Relaxed structures from a DFT study of Br2 adsorbed on Si(111), with one H on each top Si atom

They can include metastable forms and reference structures, such as a clean host or a free molecule. Learned potentials proposed many of the starting structures, and made any amorphous part.

A slab (Br2H18Si54), relaxed in r2SCAN+rVV10 with the first 27 atoms held:
74
Lattice="11.531 0 0 -5.7655 9.9862 0 0 0 27" pbc="T T F"
H 1.922 1.11 5
H 5.766 1.11 5
H 9.609 1.11 5
H 0 4.438 5
H 3.844 4.438 5
H 7.687 4.438 5
H -1.922 7.767 5
H 1.922 7.767 5
H 5.766 7.767 5
Si 1.922 1.11 6.496
Si 5.766 1.11 6.496
Si 9.609 1.11 6.496
Si 0 4.438 6.496
Si 3.844 4.438 6.496
Si 7.687 4.438 6.496
Si -1.922 7.767 6.496
Si 1.922 7.767 6.496
Si 5.766 7.767 6.496
Si 0 0 7.28
Si 3.844 0 7.28
Si 7.687 0 7.28
Si -1.922 3.329 7.28
Si 1.922 3.329 7.28
Si 5.766 3.329 7.28
Si -3.844 6.657 7.28
Si 0 6.657 7.28
Si 3.844 6.657 7.28
Si 0 0.001 9.634
Si -1.919 3.328 9.629
Si 1.919 3.328 9.629
Si 5.766 3.324 9.62
Si -3.839 6.661 9.63
Si 0 6.657 9.63
Si 3.84 6.661 9.63
Si -1.921 9.985 9.63
Si 1.922 9.985 9.63
Si 0.001 2.218 10.428
Si 3.845 2.22 10.405
Si 7.688 2.22 10.405
Si -1.92 5.547 10.418
Si 1.922 5.547 10.418
Si 5.767 5.545 10.394
Si -3.843 8.879 10.427
Si 0.001 8.875 10.42
Si 3.844 8.879 10.427
Si 3.846 2.216 12.75
Si 5.767 5.514 12.74
Si 0.001 2.218 12.783
Si 7.686 2.216 12.75
Si -1.918 5.547 12.77
Si 1.921 5.547 12.77
Si -3.832 8.885 12.787
Si 0.001 8.877 12.773
Si 3.834 8.886 12.787
Si 1.933 1.124 13.544
Si 5.767 1.113 13.524
Si 9.601 1.124 13.543
Si 0.002 4.438 13.54
Si 3.842 4.43 13.523
Si 7.692 4.43 13.523
Si 5.766 7.742 13.465
Si -1.916 7.762 13.542
Si 1.919 7.762 13.542
H 5.767 1.124 15.019
H 1.992 1.174 15.032
H 9.543 1.172 15.032
H 0.002 4.445 15.034
H 3.862 4.431 15.017
H 7.673 4.431 15.018
H 5.765 7.57 14.989
H -1.913 7.759 15.037
H 1.917 7.76 15.036
Br 5.774 9.2 16.298
Br 0.017 1.046 17.781

A slab (Br2H18Si54), relaxed in r2SCAN+rVV10 with the first 27 atoms held:
74
Lattice="11.531 0 0 -5.7655 9.9862 0 0 0 27" pbc="T T F"
H 1.922 1.11 5
H 5.766 1.11 5
H 9.609 1.11 5
H 0 4.438 5
H 3.844 4.438 5
H 7.687 4.438 5
H -1.922 7.767 5
H 1.922 7.767 5
H 5.766 7.767 5
Si 1.922 1.11 6.496
Si 5.766 1.11 6.496
Si 9.609 1.11 6.496
Si 0 4.438 6.496
Si 3.844 4.438 6.496
Si 7.687 4.438 6.496
Si -1.922 7.767 6.496
Si 1.922 7.767 6.496
Si 5.766 7.767 6.496
Si 0 0 7.28
Si 3.844 0 7.28
Si 7.687 0 7.28
Si -1.922 3.329 7.28
Si 1.922 3.329 7.28
Si 5.766 3.329 7.28
Si -3.844 6.657 7.28
Si 0 6.657 7.28
Si 3.844 6.657 7.28
Si 0.003 -0.001 9.63
Si 3.841 -0.001 9.629
Si -1.918 3.332 9.63
Si 1.922 3.329 9.63
Si 5.762 3.332 9.63
Si -3.843 6.658 9.633
Si 0.001 6.656 9.63
Si 3.844 6.656 9.63
Si 1.923 9.982 9.62
Si 0.002 2.218 10.418
Si 3.843 2.218 10.418
Si 7.688 2.216 10.394
Si -1.921 5.55 10.427
Si 1.923 5.547 10.42
Si 5.766 5.55 10.426
Si -3.843 8.875 10.427
Si 0.002 8.877 10.405
Si 3.844 8.877 10.406
Si 7.689 2.187 12.74
Si 0.003 8.874 12.75
Si 0.003 2.218 12.77
Si 3.843 2.218 12.77
Si 1.923 5.548 12.772
Si -1.91 5.556 12.787
Si 5.755 5.557 12.786
Si -3.842 8.875 12.783
Si 3.843 8.874 12.751
Si 1.924 1.109 13.539
Si 5.764 1.102 13.523
Si 9.614 1.102 13.523
Si 0.006 4.433 13.541
Si 3.84 4.433 13.541
Si 7.688 4.414 13.467
Si -1.91 7.781 13.543
Si 1.923 7.77 13.525
Si 5.757 7.78 13.543
H 1.924 1.116 15.034
H 5.784 1.103 15.017
H 9.595 1.103 15.018
H 7.685 4.242 14.989
H 0.009 4.43 15.036
H 3.839 4.431 15.036
H -1.851 7.83 15.032
H 1.923 7.78 15.019
H 5.702 7.826 15.033
Br 7.701 5.87 16.31
Br -3.812 7.685 17.81

A slab (Br2H18Si54), relaxed in r2SCAN+rVV10 with the first 27 atoms held:
74
Lattice="11.531 0 0 -5.7655 9.9862 0 0 0 27" pbc="T T F"
H 1.922 1.11 5
H 5.766 1.11 5
H 9.609 1.11 5
H 0 4.438 5
H 3.844 4.438 5
H 7.687 4.438 5
H -1.922 7.767 5
H 1.922 7.767 5
H 5.766 7.767 5
Si 1.922 1.11 6.496
Si 5.766 1.11 6.496
Si 9.609 1.11 6.496
Si 0 4.438 6.496
Si 3.844 4.438 6.496
Si 7.687 4.438 6.496
Si -1.922 7.767 6.496
Si 1.922 7.767 6.496
Si 5.766 7.767 6.496
Si 0 0 7.28
Si 3.844 0 7.28
Si 7.687 0 7.28
Si -1.922 3.329 7.28
Si 1.922 3.329 7.28
Si 5.766 3.329 7.28
Si -3.844 6.657 7.28
Si 0 6.657 7.28
Si 3.844 6.657 7.28
Si -0.001 0.001 9.63
Si 3.84 0.002 9.62
Si 7.692 0.001 9.63
Si -1.921 3.328 9.63
Si 1.921 3.329 9.63
Si 5.767 3.331 9.629
Si 0.001 6.652 9.63
Si 3.845 6.657 9.634
Si 7.686 6.655 9.629
Si 0 2.219 10.42
Si 3.845 2.218 10.405
Si 7.688 2.22 10.418
Si -1.922 5.547 10.418
Si 1.925 5.546 10.427
Si 5.766 5.548 10.428
Si -3.842 8.876 10.405
Si -0.002 8.877 10.393
Si 3.846 8.875 10.427
Si -0.028 8.892 12.739
Si 0.002 2.218 12.772
Si 3.842 2.218 12.75
Si 7.689 2.22 12.77
Si -1.922 5.546 12.77
Si 1.926 5.533 12.787
Si 5.767 5.547 12.783
Si -3.844 8.879 12.75
Si 3.858 8.88 12.787
Si 1.927 1.107 13.524
Si 5.762 1.115 13.523
Si 9.609 1.114 13.541
Si -0.004 4.436 13.542
Si 3.854 4.421 13.544
Si 7.69 4.437 13.54
Si -1.928 7.767 13.523
Si 1.902 7.779 13.464
Si 5.785 7.767 13.544
H 1.936 1.101 15.019
H 5.753 1.097 15.017
H 9.609 1.118 15.036
H 3.868 4.346 15.033
H -0.008 4.434 15.036
H 7.695 4.433 15.034
H -1.918 7.783 15.018
H 5.856 7.792 15.033
H 1.755 7.864 14.988
Br 3.162 7.049 16.305
Br 4.739 6.135 17.798

A slab (Br2H18Si54), relaxed in r2SCAN+rVV10 with the first 27 atoms held:
74
Lattice="11.531 0 0 -5.7655 9.9862 0 0 0 27" pbc="T T F"
H 1.922 1.11 5
H 5.766 1.11 5
H 9.609 1.11 5
H 0 4.438 5
H 3.844 4.438 5
H 7.687 4.438 5
H -1.922 7.767 5
H 1.922 7.767 5
H 5.766 7.767 5
Si 1.922 1.11 6.496
Si 5.766 1.11 6.496
Si 9.609 1.11 6.496
Si 0 4.438 6.496
Si 3.844 4.438 6.496
Si 7.687 4.438 6.496
Si -1.922 7.767 6.496
Si 1.922 7.767 6.496
Si 5.766 7.767 6.496
Si 0 0 7.28
Si 3.844 0 7.28
Si 7.687 0 7.28
Si -1.922 3.329 7.28
Si 1.922 3.329 7.28
Si 5.766 3.329 7.28
Si -3.844 6.657 7.28
Si 0 6.657 7.28
Si 3.844 6.657 7.28
Si 0 0 9.629
Si 3.845 0 9.629
Si 7.688 0.003 9.631
Si 1.922 3.328 9.63
Si 5.768 3.325 9.632
Si 9.607 3.325 9.632
Si -3.843 6.66 9.628
Si 0.005 6.658 9.626
Si 3.84 6.658 9.627
Si 0.001 2.219 10.418
Si 3.844 2.219 10.418
Si 7.688 2.219 10.438
Si -1.918 5.548 10.404
Si 1.923 5.545 10.42
Si 5.764 5.548 10.405
Si -3.843 8.878 10.417
Si 0.002 8.875 10.412
Si 3.844 8.876 10.413
Si 0.001 2.216 12.769
Si 3.846 2.216 12.769
Si 7.689 2.211 12.803
Si 1.923 5.548 12.773
Si -1.901 5.561 12.754
Si 5.747 5.561 12.755
Si -3.842 8.878 12.768
Si 0.004 8.877 12.76
Si 3.842 8.877 12.761
Si 1.924 1.11 13.533
Si 5.757 1.1 13.545
Si 9.621 1.1 13.546
Si 0.003 4.434 13.534
Si 3.844 4.433 13.535
Si 7.689 4.463 13.469
Si -1.917 7.773 13.529
Si 1.923 7.769 13.532
Si 5.764 7.773 13.529
H 1.924 1.109 15.028
H 5.726 1.057 15.036
H 9.652 1.06 15.037
H -0.009 4.441 15.029
H 3.856 4.441 15.029
H 7.69 4.606 14.99
H -1.913 7.761 15.024
H 1.924 7.776 15.027
H 5.761 7.762 15.024
Br 7.678 3.106 16.474
Br 7.661 1.451 18.142

A slab (H18Si54), relaxed in r2SCAN+rVV10 with the first 27 atoms held:
72
Lattice="11.531 0 0 -5.7655 9.9862 0 0 0 27" pbc="T T F"
H 1.922 1.11 5
H 5.766 1.11 5
H 9.609 1.11 5
H 0 4.438 5
H 3.844 4.438 5
H 7.687 4.438 5
H -1.922 7.767 5
H 1.922 7.767 5
H 5.766 7.767 5
Si 1.922 1.11 6.496
Si 5.766 1.11 6.496
Si 9.609 1.11 6.496
Si 0 4.438 6.496
Si 3.844 4.438 6.496
Si 7.687 4.438 6.496
Si -1.922 7.767 6.496
Si 1.922 7.767 6.496
Si 5.766 7.767 6.496
Si 0 0 7.28
Si 3.844 0 7.28
Si 7.687 0 7.28
Si -1.922 3.329 7.28
Si 1.922 3.329 7.28
Si 5.766 3.329 7.28
Si -3.844 6.657 7.28
Si 0 6.657 7.28
Si 3.844 6.657 7.28
Si 11.526 0 9.628
Si 1.921 3.33 9.629
Si 5.762 3.335 9.631
Si 9.6 3.327 9.626
Si 7.669 6.647 9.627
Si 0.012 6.652 9.627
Si 3.853 6.665 9.63
Si -1.915 9.985 9.637
Si 1.941 9.985 9.63
Si -0.006 2.225 10.408
Si 3.842 2.217 10.412
Si 7.678 2.218 10.417
Si 1.935 5.549 10.417
Si 5.757 5.545 10.445
Si -1.924 5.555 10.391
Si -3.839 8.864 10.411
Si 0.017 8.872 10.401
Si 3.856 8.875 10.448
Si -1.959 5.505 12.737
Si -4.265 8.937 12.725
Si 0.135 8.886 12.746
Si 3.821 2.195 12.759
Si 7.677 2.225 12.769
Si -0.052 2.266 12.756
Si 1.946 5.551 12.768
Si 5.744 5.642 12.796
Si 3.994 8.852 12.804
H -2.764 8.646 13.389
Si 1.848 1.144 13.507
Si 5.756 1.106 13.532
Si 9.596 1.101 13.532
Si 3.864 4.422 13.523
Si 7.63 4.45 13.534
Si 0 4.474 13.521
Si 2.043 7.772 13.526
Si -1.604 7.618 13.627
Si 5.736 7.718 13.967
H 1.85 1.09 15.001
H 5.756 1.089 15.027
H 9.611 1.137 15.026
H 3.835 4.41 15.019
H 7.692 4.45 15.028
H -0.028 4.47 15.016
H 1.98 7.771 15.021
H -1.652 7.617 15.117
